Relaxed surfaces of HgIr2Se4 (Fd-3m)

Miller indices refer to the conventional cell with roughly a = 10.7 Å. A slab's termination, or an adsorbate's site, needn't be the most stable one. Unless it was free, the lattice is the bulk crystal's, which may come from another functional.

A (100) slab (4 Hg, 8 Ir and 16 Se atoms), relaxed in r2SCAN with the first 14 atoms held:
28
Lattice="7.5979 0 0 0 7.5979 0 0 0 23.9206" pbc="T T F"
Se 0.281 0 9.846
Se 3.518 0 9.846
Ir 1.899 1.899 10.045
Ir 1.899 5.698 10.045
Se 0.281 3.799 10.243
Se 3.518 3.799 10.243
Hg 5.698 0 11.388
Se 1.899 2.18 12.533
Se 1.899 5.418 12.533
Ir 0 3.799 12.731
Ir 3.799 3.799 12.731
Se 5.698 2.18 12.93
Se 5.698 5.418 12.93
Hg 1.899 0 14.074
Se 5.698 1.539 7.121
Se 5.698 6.059 7.121
Ir 0.006 0 7.52
Ir 3.793 0 7.52
Se 1.899 1.656 7.505
Se 1.899 5.942 7.505
Hg 5.698 3.799 8.45
Ir 5.698 1.893 15.259
Se 4.056 3.799 15.276
Se 7.341 3.799 15.276
Ir 5.698 5.705 15.259
Se 4.134 0 15.559
Se 7.263 0 15.559
Hg 1.899 3.799 17.913

A (111) slab (8 Hg, 16 Ir and 32 Se atoms), relaxed in r2SCAN:
56
Lattice="7.5979 0 0 0 13.16 0 0 0 26.7274" pbc="T T F"
Ir 5.698 3.211 7.484
Hg 1.899 5.62 8.39
Se 1.899 8.09 8.76
Se 0.378 10.849 8.773
Se 3.421 10.849 8.773
Se 5.698 1.34 8.918
Se 4.076 4.174 8.887
Se 7.321 4.174 8.887
Se 5.698 7.668 8.925
Hg 5.698 11.698 8.895
Se 1.899 1.098 9.017
Ir 5.698 5.502 10.249
Ir 0.009 8.775 10.205
Ir 3.79 8.775 10.205
Ir 0.011 2.167 10.316
Ir 3.788 2.167 10.316
Ir 1.899 12.075 10.292
Se 5.698 3.294 11.527
Se 1.899 9.86 11.45
Se 4.08 6.769 11.637
Se 7.316 6.769 11.637
Se 5.698 9.55 11.633
Se 0.293 0.148 11.744
Se 3.505 0.148 11.744
Se 1.899 2.943 11.737
Hg 1.899 5.507 12.56
Hg 5.698 12.044 12.637
Ir 5.698 7.686 13.311
Ir 1.899 1.087 13.417
Hg 1.899 9.889 14.09
Hg 5.698 3.266 14.168
Se 5.698 5.831 14.99
Se 4.092 8.626 14.984
Se 7.304 8.626 14.984
Se 0.281 2.004 15.09
Se 3.517 2.004 15.09
Se 1.899 12.383 15.095
Se 1.899 5.479 15.2
Se 5.698 12.074 15.277
Ir 3.81 6.606 16.411
Ir 7.587 6.606 16.411
Ir 5.698 9.859 16.436
Ir 3.808 -0.001 16.522
Ir 7.589 -0.001 16.522
Ir 1.899 3.272 16.478
Se 5.698 7.675 17.711
Se 1.899 1.106 17.802
Se 0.277 4.599 17.84
Se 3.522 4.599 17.84
Se 1.899 7.433 17.809
Hg 1.899 10.236 17.832
Se 5.698 0.684 17.967
Se 4.177 11.084 17.955
Se 7.22 11.084 17.955
Hg 5.698 3.153 18.338
Ir 1.899 5.562 19.244

A (110) slab (6 Hg, 12 Ir and 24 Se atoms), relaxed in r2SCAN with the first 18 atoms held:
42
Lattice="7.5979 0 0 0 10.7451 0 0 0 25.436" pbc="T T F"
Ir 5.698 2.686 10.678
Ir 1.899 8.059 10.678
Se 5.698 0.199 10.959
Se 1.899 10.546 10.959
Ir 0 0 12.578
Ir 3.799 0 12.578
Se 4.08 2.488 12.578
Se 7.317 2.488 12.578
Hg 1.899 4.029 12.578
Hg 5.698 6.716 12.578
Se 0.281 8.257 12.578
Se 3.518 8.257 12.578
Se 5.698 0.199 14.196
Se 1.899 10.546 14.196
Ir 5.698 2.686 14.477
Ir 1.899 8.059 14.477
Se 5.698 5.174 14.758
Se 1.899 5.571 14.758
Se 1.899 4.904 7.261
Se 5.698 5.841 7.261
Se 4.159 2.87 8.732
Se 7.237 2.87 8.732
Ir 0 5.373 8.68
Ir 3.799 5.373 8.68
Se 0.36 7.875 8.732
Se 3.438 7.875 8.732
Hg 1.899 1.91 9.373
Hg 5.698 8.835 9.373
Se 5.698 5.152 10.392
Se 1.899 5.593 10.392
Se 3.971 2.878 16.295
Se 7.426 2.878 16.295
Ir 0 5.373 16.347
Ir 3.799 5.373 16.347
Se 0.172 7.867 16.295
Se 3.627 7.867 16.295
Hg 1.899 0.003 17.527
Hg 5.698 10.742 17.527
Ir 5.698 2.718 17.892
Ir 1.899 8.027 17.892
Se 5.698 5.134 18.03
Se 1.899 5.611 18.03

A (311) slab (8 Hg, 16 Ir and 32 Se atoms), relaxed in r2SCAN with the first 22 atoms held:
56
Lattice="7.5979 0 0 -3.799 12.5998 0 0 0 27.2791" pbc="T T F"
Ir 0 3.436 11.389
Ir 3.799 3.436 11.389
Ir 1.899 9.736 11.389
Hg -1.899 7.445 11.794
Se 1.899 4.985 11.9
Se 5.698 4.816 12.259
Se 0.281 11.37 12.379
Se 3.518 11.37 12.379
Ir 5.698 0.573 13.009
Se -0.281 2.376 13.64
Se 4.08 2.376 13.64
Se 1.899 8.929 13.759
Se -1.899 8.76 14.119
Hg 1.899 6.3 14.224
Ir 5.698 4.009 14.629
Ir 0 10.309 14.629
Ir 3.799 10.309 14.629
Hg 1.899 1.718 15.034
Se 1.899 11.858 15.14
Se -1.899 11.688 15.499
Se -0.281 5.642 15.619
Se 4.08 5.642 15.619
Se 3.444 1.556 6.977
Se -1.903 7.954 7.174
Se 1.909 7.618 7.581
Hg 5.833 5.565 8.014
Ir 0.014 9.139 8.213
Ir 3.806 9.148 8.212
Ir 2.107 2.931 8.307
Se -1.889 10.744 8.458
Hg 5.075 0.515 8.587
Se 1.899 10.558 8.995
Se 0.338 4.489 9.151
Se 3.552 4.586 9.19
Ir 1.914 6.353 9.793
Se 0.298 8.129 10.367
Se 3.505 8.143 10.368
Se 1.893 2.041 10.538
Hg -1.915 11.73 10.83
Se 5.691 1.878 10.866
Ir -1.918 7.422 16.251
Se 4.029 9.207 16.861
Se -0.348 9.3 16.919
Se 5.724 3.131 16.958
Se 1.976 2.995 17.286
Hg 5.421 0.42 17.719
Ir 3.852 4.57 17.752
Ir -2.07 10.973 17.826
Ir 0.029 4.472 17.853
Hg 1.787 8.084 17.901
Se 5.729 6.081 18.431
Ir 1.201 1.194 18.798
Se 1.968 5.738 18.835
Se -0.612 12.47 19.086
Se 3.741 11.826 19.195
Se 0.055 2.957 19.788
